Relaxed point defects in ONa3N3 (P4/mbm)

Each is one defect in a periodic cell, named by the atoms that it adds and removes. Nearby atoms may have rearranged, and its site needn't be the most stable one. Unless it was free, the lattice is the bulk crystal's, which may come from another functional.

One interstitial H atom (HN36Na36O12, charge +1), loosely relaxed in r2SCAN+rVV10:
85
Lattice="-6.4848 6.4848 4.6212 -6.4848 -6.4848 4.6212 6.4848 6.4848 9.2423" pbc="T T T"
Na -0.102 -0.036 2.091
Na -3.238 -3.212 2.316
N -0.819 2.308 2.326
N -3.253 0.02 2.351
N -2.372 -0.759 2.522
Na -4.863 4.787 4.535
Na -4.901 -1.669 4.647
Na -4.896 1.559 4.594
Na -1.675 1.574 4.564
O -3.28 3.152 4.578
Na -1.664 4.842 4.585
Na 1.681 1.96 4.821
N -2.254 -0.674 6.649
N -0.743 2.396 6.68
N -3.184 0.04 6.833
N 0.059 3.26 6.833
N -2.539 5.71 6.764
N -8.916 -0.893 6.929
Na -6.512 -0.018 6.938
N -7.295 2.438 6.946
Na -3.23 3.202 6.876
N -6.488 -3.315 6.973
Na -3.249 -3.207 6.957
N -5.678 -2.452 6.996
N -4.113 0.749 7.019
N -6.477 3.293 6.987
Na 3.307 3.369 6.961
N 0.861 4.118 6.981
N -5.655 4.151 7.027
N -3.391 6.471 7.061
N -4.247 7.244 7.356
H -5.674 6.654 8.579
Na 4.851 4.911 9.148
Na -4.848 -1.485 9.232
Na -1.566 -1.5 9.223
O -6.526 0.007 9.243
Na -11.322 1.583 9.162
Na -8.124 1.586 9.249
Na -4.832 1.594 9.229
Na -1.505 1.668 9.193
O -3.147 3.207 9.178
Na -8.095 4.748 9.217
Na -1.609 4.896 9.222
O -6.382 6.485 9.235
O -0.066 6.531 9.222
O -3.182 -3.048 9.251
O -9.742 3.19 9.281
O 3.261 3.328 9.259
Na -4.728 4.738 9.263
Na 1.59 4.918 9.263
Na -1.61 8.219 9.273
N -5.645 4.096 11.41
N 2.355 7.277 11.421
N -2.345 -0.724 11.526
Na -6.533 0.027 11.539
N -3.236 0.058 11.517
N -4.126 0.84 11.507
N -0.775 2.418 11.498
Na -3.194 3.214 11.512
N -6.497 3.273 11.493
N 0.045 3.274 11.531
N -2.468 5.641 11.533
N -3.246 6.532 11.503
Na -0.037 6.499 11.545
N -4.026 7.427 11.481
N 0.012 9.744 11.522
N -7.344 2.452 11.58
N 0.865 4.129 11.563
Na -6.391 6.514 11.559
N -0.832 8.917 11.622
Na -4.868 1.616 13.808
Na -1.573 1.646 13.75
O -3.217 3.215 13.805
Na -4.826 4.842 13.8
Na -1.654 4.885 13.844
O -6.393 6.529 13.794
O -0.022 6.467 13.87
Na -4.78 8.144 13.851
Na -1.598 8.159 13.889
N -5.63 4.087 16.045
Na -3.247 3.202 16.112
Na -6.418 6.505 16.096
N -3.225 6.472 16.149
N -4.018 7.354 16.126
O -6.441 6.459 18.396

One interstitial H atom (HN36Na36O12, charge -1), loosely relaxed in r2SCAN+rVV10:
85
Lattice="-6.4848 6.4848 4.6212 -6.4848 -6.4848 4.6212 6.4848 6.4848 9.2423" pbc="T T T"
N -2.399 -0.845 2.321
Na 0.005 0.009 2.311
N -0.842 2.401 2.31
O -3.258 -3.187 4.624
Na -4.911 -1.657 4.62
Na -1.65 -1.609 4.62
Na -4.839 1.592 4.622
Na -1.585 1.634 4.62
O -3.227 3.178 4.62
Na -4.774 4.95 4.624
Na 1.607 1.627 4.673
N -8.893 -0.834 6.702
Na -9.714 -3.233 6.924
N -6.487 -3.248 6.932
N -5.647 -2.412 6.934
Na -6.503 -0.022 6.936
N -3.255 -0.002 6.945
Na -0.022 -0.016 6.937
N -4.094 0.834 6.932
N -7.324 2.396 6.908
N -6.487 3.235 6.932
Na -3.228 3.252 6.931
Na -0.021 6.47 6.935
N -2.414 -0.839 6.957
N -0.831 2.391 6.959
N 0.008 3.229 6.961
N -5.65 4.074 6.957
N 0.849 4.065 6.962
N -2.411 5.645 7.172
N -3.249 6.48 7.174
N -4.087 7.314 7.154
Na -4.904 -1.683 9.239
Na -1.647 -1.606 9.237
Na -8.264 -1.469 9.244
H -9.738 -0.018 9.244
O -6.425 -0.027 9.248
O -0.019 -0.014 9.225
Na -11.194 1.462 9.238
Na -8.195 1.526 9.246
Na -4.882 1.603 9.239
Na -1.633 1.614 9.241
Na 1.602 1.624 9.184
O 3.234 3.252 9.221
Na -4.869 4.849 9.212
Na 1.624 4.863 9.247
Na 4.858 4.859 9.246
O 6.421 6.499 9.239
Na -1.625 8.089 9.212
Na 1.656 8.086 9.246
O -3.255 3.221 9.262
Na -1.601 4.845 9.302
O -6.492 6.467 9.266
O 0.02 6.492 9.26
O -3.232 9.723 9.264
N -2.415 -0.846 11.516
N -0.851 2.412 11.526
N -0.009 3.248 11.525
N -5.652 4.074 11.545
N 0.829 4.086 11.523
N -2.406 5.645 11.542
Na 0.015 6.496 11.547
N 3.249 6.477 11.541
N 2.411 7.317 11.519
Na -3.226 9.736 11.55
N 0.001 9.724 11.55
N -3.248 -0.003 11.551
N -4.081 0.84 11.586
N -7.329 2.397 11.567
Na -9.746 3.221 11.56
N -6.491 3.234 11.556
Na -3.256 3.229 11.557
N -3.246 6.481 11.552
N -4.085 7.317 11.562
N -0.838 8.885 11.563
O -3.252 3.243 13.842
Na -1.61 4.85 13.81
O 0.003 6.486 13.84
Na -1.592 1.669 13.868
Na -4.863 4.865 13.89
Na -1.622 8.116 13.892
N -3.248 6.483 15.932
N -4.088 7.316 15.942
N -5.647 4.077 16.158
Na -6.474 6.492 16.169
Na -3.258 9.708 16.176

One interstitial H atom (HN36Na36O12, atomic moments summing to 0.7 μB), loosely relaxed in r2SCAN+rVV10:
85
Lattice="-6.4848 6.4848 4.6212 -6.4848 -6.4848 4.6212 6.4848 6.4848 9.2423" pbc="T T T"
N -2.396 -0.849 2.323
N -3.227 -0.003 2.314
N -0.841 2.399 2.311
O -3.251 -3.226 4.621
Na -4.899 -1.658 4.616
Na -1.624 -1.623 4.625
O -0.009 -0.007 4.638
Na -4.865 1.603 4.613
Na -1.594 1.631 4.622
O -3.231 3.209 4.624
O 3.242 3.242 4.636
Na -4.833 4.889 4.624
N -8.891 -0.836 6.738
N -6.487 -3.248 6.933
N -5.649 -2.41 6.934
N -2.431 -0.85 6.933
Na -6.509 -0.015 6.914
N -3.264 -0.006 6.93
N -4.096 0.838 6.927
N -7.325 2.395 6.924
N -0.844 2.4 6.939
N -6.488 3.236 6.932
N -0.005 3.237 6.941
N -5.652 4.076 6.941
N 0.837 4.072 6.944
Na -6.474 6.491 6.947
Na -3.247 3.25 6.951
Na -0.021 6.465 6.951
N -2.409 5.641 7.126
N -3.247 6.477 7.135
N -4.085 7.313 7.121
Na -4.897 -1.68 9.243
Na -1.648 -1.607 9.238
Na -8.213 -1.521 9.235
H -9.711 -0.022 9.245
O -6.46 -0.021 9.245
O -0.019 -0.006 9.233
Na -11.266 1.53 9.248
Na -8.145 1.577 9.242
Na -4.863 1.618 9.241
Na -1.61 1.636 9.242
Na 1.611 1.618 9.189
O 3.236 3.25 9.227
Na -4.875 4.849 9.237
Na 1.604 4.847 9.247
Na 4.847 4.855 9.246
O 6.453 6.484 9.242
Na -1.607 8.118 9.239
Na 1.65 8.076 9.246
O -3.246 3.226 9.257
Na -1.61 4.849 9.296
O 0.009 6.485 9.256
Na -4.865 8.1 9.302
N -2.398 -0.831 11.544
N -7.338 2.389 11.547
N -0.841 2.403 11.544
N -6.499 3.227 11.544
N 0.001 3.238 11.543
N -5.66 4.065 11.542
N 0.839 4.076 11.541
N -2.406 5.643 11.543
Na 0.012 6.497 11.549
N 2.426 7.327 11.546
N -3.247 -0.004 11.552
N -4.096 0.823 11.559
Na -9.745 3.223 11.569
Na -3.259 3.232 11.555
Na -6.5 6.468 11.561
N -3.245 6.481 11.552
N -4.083 7.319 11.561
N -0.831 8.893 11.565
Na -3.227 9.734 11.55
N 0.008 9.731 11.561
O -3.248 3.236 13.847
Na -1.623 4.859 13.803
O 0.004 6.478 13.845
Na -1.591 1.66 13.862
Na -4.884 4.854 13.867
Na -1.617 8.116 13.868
N -3.245 6.484 15.972
N -4.083 7.32 15.986
Na -3.227 3.256 16.158
N -5.638 4.084 16.176
Na -6.471 6.494 16.16
Na -3.246 9.713 16.157

One interstitial H atom (HN36Na36O12, charge +1), loosely relaxed in HSE06:
85
Lattice="-6.4848 6.4848 4.6212 -6.4848 -6.4848 4.6212 6.4848 6.4848 9.2423" pbc="T T T"
Na -0.097 -0.037 2.081
Na -3.239 -3.214 2.316
N -3.245 0.011 2.344
N -0.817 2.317 2.321
N -2.37 -0.762 2.51
Na -4.86 4.794 4.539
Na -4.906 -1.668 4.641
Na -4.904 1.568 4.594
Na -1.681 1.589 4.561
O -3.284 3.155 4.576
Na -1.661 4.845 4.587
Na 1.704 1.976 4.813
N -2.264 -0.684 6.651
N -0.747 2.405 6.68
N -3.184 0.029 6.835
N 0.048 3.261 6.836
N -2.547 5.733 6.754
N -8.921 -0.89 6.931
Na -6.516 -0.018 6.934
N -7.283 2.444 6.943
Na -3.228 3.207 6.876
N -6.493 -3.312 6.965
Na -3.244 -3.207 6.952
N -5.689 -2.457 6.99
N -4.099 0.74 7.016
N -6.472 3.29 6.983
Na 3.32 3.378 6.964
N -5.659 4.143 7.026
N 0.846 4.109 6.983
N -3.388 6.486 7.059
N -4.236 7.249 7.365
H -5.697 6.651 8.601
O -3.176 -3.035 9.249
Na -4.845 -1.471 9.233
Na -1.562 -1.496 9.222
O -6.526 0.009 9.241
Na -11.325 1.587 9.162
Na -4.834 1.593 9.224
Na -1.505 1.66 9.193
O -3.143 3.204 9.176
Na -8.115 4.741 9.218
Na -1.599 4.89 9.222
Na 4.857 4.903 9.156
O -6.394 6.477 9.237
O -0.064 6.533 9.226
Na -8.123 1.577 9.252
O -9.745 3.187 9.279
O 3.264 3.329 9.26
Na -4.729 4.72 9.271
Na 1.584 4.916 9.263
Na -1.61 8.215 9.27
N -5.651 4.091 11.412
N 2.371 7.264 11.422
N -2.35 -0.711 11.532
Na -6.531 0.032 11.544
N -3.236 0.061 11.521
N -4.121 0.834 11.51
N -0.771 2.422 11.503
Na -3.192 3.207 11.512
N -6.493 3.271 11.499
N 0.042 3.271 11.534
N -2.481 5.649 11.526
N -3.25 6.534 11.496
Na -0.04 6.501 11.547
N -4.024 7.422 11.469
N 0.013 9.741 11.525
N -7.331 2.456 11.584
N 0.856 4.118 11.564
Na -6.394 6.515 11.567
N -0.823 8.919 11.625
Na -4.867 1.618 13.808
Na -1.581 1.645 13.753
O -3.221 3.215 13.808
Na -4.831 4.836 13.802
Na -1.649 4.875 13.84
O -6.384 6.531 13.793
Na -4.774 8.153 13.85
O -0.022 6.467 13.87
Na -1.596 8.161 13.891
N -5.638 4.077 16.046
Na -3.25 3.207 16.11
Na -6.421 6.503 16.098
N -3.221 6.47 16.148
N -4.005 7.346 16.123
O -6.443 6.461 18.4

One interstitial H atom (HN36Na36O12, charge -1), loosely relaxed in HSE06:
85
Lattice="-6.4848 6.4848 4.6212 -6.4848 -6.4848 4.6212 6.4848 6.4848 9.2423" pbc="T T T"
N -2.405 -0.84 2.321
N -0.835 2.409 2.308
O -3.254 -3.18 4.622
Na -4.899 -1.657 4.624
Na -1.64 -1.61 4.624
O -0.01 -0.007 4.642
Na -4.848 1.596 4.62
Na -1.59 1.64 4.619
O -3.232 3.167 4.621
Na -4.757 4.969 4.623
Na 1.614 1.616 4.675
N -8.902 -0.828 6.698
Na -9.718 -3.224 6.936
N -6.488 -3.247 6.932
N -5.657 -2.418 6.934
Na -6.509 -0.018 6.938
N -3.257 -0.004 6.945
N -4.087 0.826 6.93
N -7.317 2.404 6.905
Na -9.736 3.216 6.94
N -6.488 3.236 6.932
Na -3.238 3.257 6.925
Na -6.47 6.491 6.927
Na -0.025 6.472 6.928
N -2.425 -0.835 6.961
N -0.824 2.402 6.959
N 0.006 3.233 6.958
N -5.659 4.069 6.959
N 0.839 4.062 6.959
N -2.416 5.652 7.172
N -3.248 6.48 7.172
N -4.078 7.308 7.157
Na -4.892 -1.668 9.239
Na -1.645 -1.614 9.237
Na -8.276 -1.462 9.241
H -9.72 -0.017 9.242
O -6.418 -0.024 9.248
O -0.021 -0.009 9.226
Na -11.199 1.462 9.243
Na -8.218 1.504 9.242
Na -4.869 1.603 9.243
Na -1.631 1.606 9.242
Na 1.606 1.628 9.191
O 3.236 3.259 9.226
Na -4.869 4.85 9.221
Na 1.626 4.869 9.244
Na 4.858 4.867 9.244
O 6.406 6.494 9.238
Na -1.619 8.093 9.223
Na 1.643 8.091 9.246
O -3.244 3.215 9.26
Na -1.609 4.846 9.296
O 0.019 6.486 9.26
O -3.238 9.72 9.262
N -2.419 -0.837 11.511
N -0.842 2.414 11.529
Na -9.742 3.213 11.548
N -0.008 3.242 11.528
N -5.658 4.067 11.543
N 0.822 4.074 11.525
N -2.413 5.652 11.54
N 3.251 6.477 11.54
N 2.421 7.31 11.516
N 0.001 9.725 11.549
N -3.246 -0.004 11.552
N -4.074 0.828 11.594
N -7.32 2.406 11.57
N -6.49 3.235 11.557
Na -3.265 3.225 11.553
Na -6.507 6.46 11.554
N -3.245 6.48 11.554
Na 0.018 6.499 11.551
N -4.078 7.309 11.568
N -0.831 8.894 11.565
Na -3.225 9.735 11.554
O -3.252 3.24 13.843
Na -1.619 4.859 13.809
O 0.007 6.479 13.841
Na -1.6 1.658 13.866
Na -4.869 4.865 13.883
Na -1.623 8.107 13.886
N -3.249 6.483 15.931
N -4.081 7.309 15.938
N -5.654 4.07 16.154
Na -6.468 6.489 16.178

One interstitial H atom (HN36Na36O12, atomic moments summing to 0.6 μB), loosely relaxed in HSE06:
85
Lattice="-6.4848 6.4848 4.6212 -6.4848 -6.4848 4.6212 6.4848 6.4848 9.2423" pbc="T T T"
Na -0.092 -0.043 2.117
Na -3.239 -3.233 2.308
N -3.242 -0.007 2.33
N -0.827 2.317 2.316
N -2.379 -0.799 2.458
Na -4.848 4.817 4.54
Na -4.901 -1.675 4.637
Na -4.903 1.559 4.592
Na -1.651 1.651 4.622
O -3.325 3.171 4.56
Na -1.58 4.771 4.691
Na 1.543 2.188 5.08
N -0.726 2.43 6.626
N -2.294 -0.743 6.687
N -3.195 0.001 6.826
N -2.6 5.804 6.759
N -6.5 -3.316 6.95
N -8.911 -0.893 6.935
N -9.701 -0.024 6.912
Na -6.509 -0.035 6.941
Na 0.052 0.094 6.937
Na -3.157 3.19 6.861
N 0.903 4.085 6.903
Na -0.012 6.447 6.914
Na -3.261 -3.218 6.982
N -5.693 -2.464 6.963
N -4.094 0.742 6.965
N -7.271 2.431 6.951
N -6.46 3.28 6.963
Na 3.303 3.396 6.976
N -5.647 4.131 6.977
N -3.44 6.554 7.085
N -0.015 3.296 7.186
N -4.283 7.313 7.411
H -5.724 6.748 8.688
Na -1.438 1.757 9.012
Na 1.676 1.704 9.143
Na -1.555 4.838 9.107
Na 1.554 4.85 9.141
O -3.139 -3.043 9.248
Na -1.57 -1.471 9.222
O -6.518 0.031 9.225
Na -11.321 1.583 9.166
Na -4.813 1.582 9.206
O -3.181 3.211 9.167
Na -8.131 4.739 9.216
Na 4.864 4.907 9.185
O -6.448 6.39 9.206
O -0.068 6.542 9.222
Na -4.865 -1.503 9.326
Na -8.126 1.569 9.267
O -9.757 3.175 9.28
Na -4.738 4.737 9.254
Na -1.649 8.191 9.264
N -5.659 4.1 11.437
N 2.385 7.265 11.444
N -3.223 0.066 11.536
N -4.107 0.838 11.507
N -0.778 2.424 11.505
Na -3.191 3.2 11.486
N -6.492 3.269 11.494
N 0.043 3.264 11.526
N 0.866 4.103 11.545
N -2.425 5.593 11.494
N -3.201 6.472 11.478
Na -0.027 6.482 11.522
N -3.98 7.354 11.468
N 0.013 9.74 11.528
N -2.338 -0.707 11.568
N -7.321 2.442 11.552
N -0.806 8.906 11.646
Na -4.877 1.612 13.806
Na -1.591 1.63 13.76
O -3.217 3.211 13.805
Na -4.842 4.845 13.785
Na -1.658 4.874 13.834
O -6.391 6.532 13.802
O -0.017 6.446 13.864
Na -1.599 8.136 13.886
O -3.178 9.788 13.901
N -5.652 4.089 16.031
Na -3.254 3.21 16.117
Na -6.426 6.515 16.089
N -4.006 7.331 16.131
O -6.432 6.48 18.419
